Relaxed structures from a DFT study of interstitial F in amorphous In-Ga oxide (In:Ga = 1:2)

They can include metastable forms and reference structures, such as a clean host or a free molecule. Learned potentials proposed many of the starting structures, and made any amorphous part.

A periodic cell (FGa48In24O108, charge -1), relaxed in r2SCAN:
181
Lattice="13.1128 0 0 0 13.1128 0 0 0 13.1128" pbc="T T T"
O 7.713 11.721 0.027
Ga 6.154 8.58 0.054
Ga 1.964 6.879 0.323
O 1.995 11.042 0.331
O 10.71 4.069 0.435
In 6.987 5.061 0.406
In 11.639 10.651 0.363
O 11.295 7.251 0.49
O 8.046 3.216 0.608
O 3.485 5.888 0.613
Ga 1.048 12.655 0.611
In 12.803 4 0.687
O 3.105 2.696 0.922
In 9.295 7.573 0.992
O 7.697 8.891 1.013
O 5.906 0.716 1.1
In 11.238 1 1.068
O 4.692 8.814 1.122
In 3.976 10.974 1.317
O 10.13 9.777 1.494
Ga 4.256 1.455 1.611
O 12.924 2.076 1.638
O 0.962 7.658 1.617
F 1.517 4.611 1.687
Ga 9.389 3.803 1.773
In 8.352 10.878 1.813
Ga 12.349 7.001 1.988
O 8.353 5.366 2.096
O 3.499 12.964 2.085
In 3.718 4.38 2.16
O 5.588 5.792 2.227
O 12.621 10.318 2.343
O 10.09 2.273 2.45
O 12.356 5.245 2.416
O 10.848 12.553 2.396
Ga 4.761 7.561 2.53
O 5.865 11.229 2.477
O 0.693 12.834 2.47
O 8.257 12.868 2.566
Ga 6.47 13.033 2.709
O 4.752 2.668 2.95
O 10.075 7.601 2.952
O 2.839 10.409 3.003
In 1.299 9.092 3.068
Ga 11.027 9.301 3.122
Ga 0.215 1.513 3.383
O 3.168 7.308 3.361
Ga 12.28 11.852 3.438
Ga 0.69 4.71 3.498
Ga 6.869 5.333 3.554
O 12.468 8.107 3.566
O 5.908 8.396 3.749
In 9.784 0.725 3.843
O 8.092 10.128 3.814
In 2.36 12.366 3.76
O 2.48 4.221 3.864
O 7.151 3.575 4.017
Ga 6.234 10.187 3.979
O 12.901 3.193 4.141
O 12.074 0.484 4.43
O 5.992 0.558 4.372
O 1.852 1.302 4.356
Ga 9.62 6.6 4.42
O 10.805 10.608 4.427
Ga 5.752 2.413 4.566
O 10.021 4.806 4.626
O 7.801 6.564 4.572
O 0.511 5.86 4.888
O 0.38 11.415 4.926
Ga 2.631 2.808 5.028
O 5.416 5.791 4.985
Ga 9.095 11.032 5.033
Ga 11.382 3.587 5.102
Ga 3.072 7.406 5.194
O 1.578 8.563 5.237
O 8.655 12.779 5.272
O 10.122 2.248 5.391
Ga 6.263 7.436 5.385
In 8.491 3.465 5.644
In 12.664 7.524 5.604
O 6.026 11.04 5.583
O 2.89 11.722 5.602
O 4.361 3.118 5.657
O 10.488 7.538 5.769
O 4.564 8.253 5.97
Ga 6.967 0.113 6.16
O 6.877 2.06 6.248
Ga 4.345 4.943 6.23
O 2.79 5.942 6.29
In 12.788 12.838 6.314
Ga 4.473 11.525 6.422
Ga 0.977 5.125 6.544
In 1.493 10.231 6.472
O 1.782 3.442 6.565
O 12.215 4.225 6.601
O 9.145 10.271 6.749
O 7.244 7.895 6.911
Ga 10.561 9.016 6.948
O 12.388 9.092 6.99
O 7.725 4.661 7.101
O 5.058 13.085 7.165
O 0.056 6.485 7.468
O 10.968 12.773 7.46
O 13.038 1.329 7.598
O 3.56 10.34 7.617
Ga 4.683 8.793 7.72
O 7.782 12.543 7.739
O 5.007 4.794 7.903
In 8.506 6.356 7.898
Ga 7.75 9.425 7.909
O 0.925 11.649 7.904
Ga 1.281 2.474 8.069
In 6.366 3.23 8.09
O 9.504 8.16 8.289
Ga 9.498 11.806 8.294
Ga 11.796 4.3 8.361
O 6.028 9.86 8.413
Ga 4.132 0.661 8.623
O 10.067 5.035 8.647
O 1.589 8.996 8.553
Ga 11.521 0.974 8.668
O 8.155 2.334 8.713
O 4.384 7.324 8.686
Ga 0.185 7.804 8.74
O 2.677 1.663 8.789
O 0.45 3.942 8.943
O 10.928 10.505 8.856
O 11.044 2.676 9.033
Ga 2.485 10.677 9.219
O 5.575 1.593 9.318
Ga 9.388 3.432 9.34
O 8.528 10.354 9.367
In 7.44 0.518 9.501
Ga 5.424 5.834 9.454
In 12.705 11.258 9.47
O 7.227 6.613 9.613
Ga 10.192 9.051 9.809
O 3.701 12.297 9.809
O 9.48 13.064 9.8
O 11.879 8.225 9.91
O 6.101 4.099 10.112
O 1.038 6.754 10.136
O 12.111 0.035 10.181
In 2.947 7.674 10.199
O 3.6 9.667 10.344
In 5.369 10.635 10.305
O 1.248 10.932 10.633
O 6.707 12.124 10.776
In 0.802 4.701 10.868
O 4.334 6.263 10.91
O 11.702 5.383 11.011
Ga 5.556 2.661 11.14
O 9.204 3.572 11.156
Ga 7.816 7.205 11.248
O 9.184 8.517 11.296
Ga 10.624 12.88 11.268
O 2.782 3.987 11.351
O 6.508 9.336 11.527
In 8.28 10.579 11.488
Ga 3.47 12.973 11.573
O 7.042 1.448 11.658
O 4.129 1.593 11.678
In 12.401 7.322 11.748
O 10.335 11.139 11.813
Ga 10.247 4.896 11.966
O 0.519 3.023 12.166
Ga 4.057 5.019 12.168
O 2.32 8.231 12.218
Ga 1.444 9.853 12.157
Ga 8.595 2.234 12.307
O 1.977 0.522 12.45
Ga 2.333 2.432 12.354
O 8.877 6.075 12.436
O 12.808 9.337 12.386
O 10.014 1.053 12.479
O 4.676 11.883 12.526
O 6.49 6.867 12.556
Ga 6.373 12.883 12.601
O 5.422 3.92 12.723
O 0.578 5.87 12.72
O 12.399 12.577 13.102

A periodic cell (FGa48In24O108, charge -1), relaxed in HSE06:
181
Lattice="13.1128 0 0 0 13.1128 0 0 0 13.1128" pbc="T T T"
O 7.698 11.689 0.019
O 12.396 12.571 0.004
Ga 6.181 8.587 0.063
Ga 1.971 6.885 0.335
O 2.002 11.059 0.305
O 10.711 4.083 0.449
In 6.981 5.065 0.411
In 11.642 10.648 0.36
O 11.304 7.282 0.506
O 8.046 3.231 0.579
O 3.472 5.864 0.613
Ga 1.044 12.659 0.609
In 12.793 3.993 0.696
O 3.138 2.698 0.908
In 9.306 7.57 1.001
O 7.723 8.886 1.015
O 5.905 0.707 1.11
In 11.226 0.992 1.069
O 4.724 8.819 1.133
In 3.97 10.991 1.325
O 10.139 9.792 1.495
Ga 4.261 1.452 1.627
O 0.979 7.664 1.633
O 12.887 2.082 1.651
F 1.508 4.576 1.682
Ga 9.374 3.794 1.761
In 8.361 10.874 1.803
Ga 12.366 7.013 1.989
O 8.336 5.347 2.093
O 3.502 12.97 2.112
In 3.708 4.373 2.165
O 5.58 5.792 2.231
O 12.617 10.328 2.339
O 10.051 2.256 2.431
O 12.373 5.259 2.404
O 10.85 12.573 2.41
Ga 4.776 7.569 2.542
O 5.843 11.233 2.49
O 0.694 12.85 2.465
O 8.255 12.846 2.563
Ga 6.473 13.023 2.714
O 4.747 2.676 2.953
O 10.066 7.608 2.95
O 2.804 10.426 2.972
In 1.282 9.111 3.071
Ga 11.023 9.309 3.117
Ga 0.203 1.52 3.39
O 3.189 7.318 3.37
Ga 12.281 11.863 3.431
Ga 0.681 4.715 3.503
Ga 6.857 5.335 3.556
O 12.461 8.118 3.557
In 9.779 0.728 3.838
O 5.907 8.402 3.773
O 8.084 10.148 3.804
In 2.341 12.37 3.767
O 2.467 4.223 3.857
O 7.134 3.581 4.033
Ga 6.234 10.193 3.98
O 12.886 3.205 4.143
O 12.068 0.494 4.436
O 6.011 0.571 4.371
O 1.844 1.315 4.354
Ga 9.616 6.589 4.405
O 10.789 10.614 4.412
Ga 5.74 2.416 4.57
O 10.012 4.799 4.614
O 7.8 6.561 4.563
O 0.5 5.872 4.884
O 0.374 11.441 4.904
Ga 2.612 2.821 5.033
O 5.431 5.79 4.994
Ga 9.089 11.041 5.026
Ga 11.373 3.596 5.11
Ga 3.075 7.421 5.194
O 1.582 8.582 5.225
O 8.652 12.786 5.261
O 10.108 2.26 5.375
Ga 6.271 7.431 5.396
O 4.344 3.128 5.649
In 8.483 3.469 5.63
In 12.671 7.544 5.597
O 6.011 11.039 5.581
O 2.885 11.677 5.582
O 10.496 7.508 5.748
O 4.57 8.232 5.996
Ga 6.969 0.123 6.161
Ga 4.35 4.948 6.228
O 6.869 2.068 6.256
O 2.797 5.943 6.272
In 12.76 12.841 6.309
Ga 4.46 11.52 6.418
Ga 0.979 5.149 6.535
In 1.447 10.242 6.469
O 1.762 3.458 6.568
O 12.199 4.259 6.605
O 9.138 10.26 6.734
O 7.266 7.877 6.917
Ga 10.538 8.995 6.891
O 12.346 9.148 6.901
O 7.785 4.633 7.135
O 5.038 13.077 7.161
O 0.1 6.531 7.45
O 10.956 12.764 7.477
O 13.017 1.346 7.585
O 3.564 10.343 7.632
Ga 4.667 8.781 7.737
O 7.785 12.55 7.733
O 0.852 11.699 7.831
O 5.051 4.803 7.884
In 8.519 6.347 7.918
Ga 7.751 9.419 7.899
Ga 1.266 2.478 8.066
In 6.374 3.218 8.093
O 9.529 8.15 8.27
Ga 9.496 11.794 8.316
Ga 11.783 4.267 8.36
O 6.027 9.827 8.42
O 1.536 9.066 8.501
Ga 4.123 0.649 8.625
Ga 11.523 0.967 8.665
O 2.665 1.647 8.747
O 10.079 5.033 8.683
O 4.38 7.315 8.714
O 8.137 2.325 8.757
Ga 0.245 7.779 8.776
O 10.938 10.513 8.921
O 11.016 2.659 9.013
O 0.426 3.932 8.966
Ga 2.515 10.636 9.232
O 5.573 1.576 9.309
Ga 9.376 3.432 9.344
O 8.522 10.352 9.343
In 12.726 11.283 9.433
In 7.427 0.499 9.496
Ga 5.444 5.815 9.456
O 7.246 6.59 9.627
Ga 10.232 9.017 9.785
O 3.696 12.284 9.819
O 9.452 13.038 9.821
O 11.911 8.178 9.911
O 6.089 4.074 10.098
O 1.118 6.747 10.129
O 12.095 0.03 10.178
In 3.012 7.64 10.274
O 3.628 9.636 10.343
In 5.39 10.615 10.297
O 1.253 10.913 10.603
O 6.696 12.114 10.774
In 0.797 4.706 10.881
O 4.387 6.238 10.937
O 11.717 5.39 11.048
Ga 5.561 2.643 11.136
O 9.218 3.569 11.16
Ga 7.839 7.203 11.252
O 9.195 8.521 11.257
Ga 10.613 12.876 11.269
O 2.771 3.994 11.351
O 6.525 9.34 11.534
In 8.294 10.578 11.464
O 4.113 1.6 11.649
Ga 3.471 12.976 11.577
O 7.037 1.433 11.666
In 12.39 7.323 11.774
O 10.316 11.157 11.853
Ga 10.25 4.891 11.973
O 0.526 3.042 12.185
Ga 4.056 4.993 12.178
O 2.33 8.245 12.239
Ga 1.44 9.861 12.152
Ga 8.593 2.228 12.296
Ga 2.336 2.436 12.356
O 8.906 6.092 12.442
O 12.811 9.34 12.383
O 1.981 0.529 12.457
O 10.018 1.059 12.479
O 4.67 11.899 12.544
O 6.528 6.875 12.57
Ga 6.374 12.867 12.61
O 5.441 3.919 12.709
O 0.585 5.896 12.717
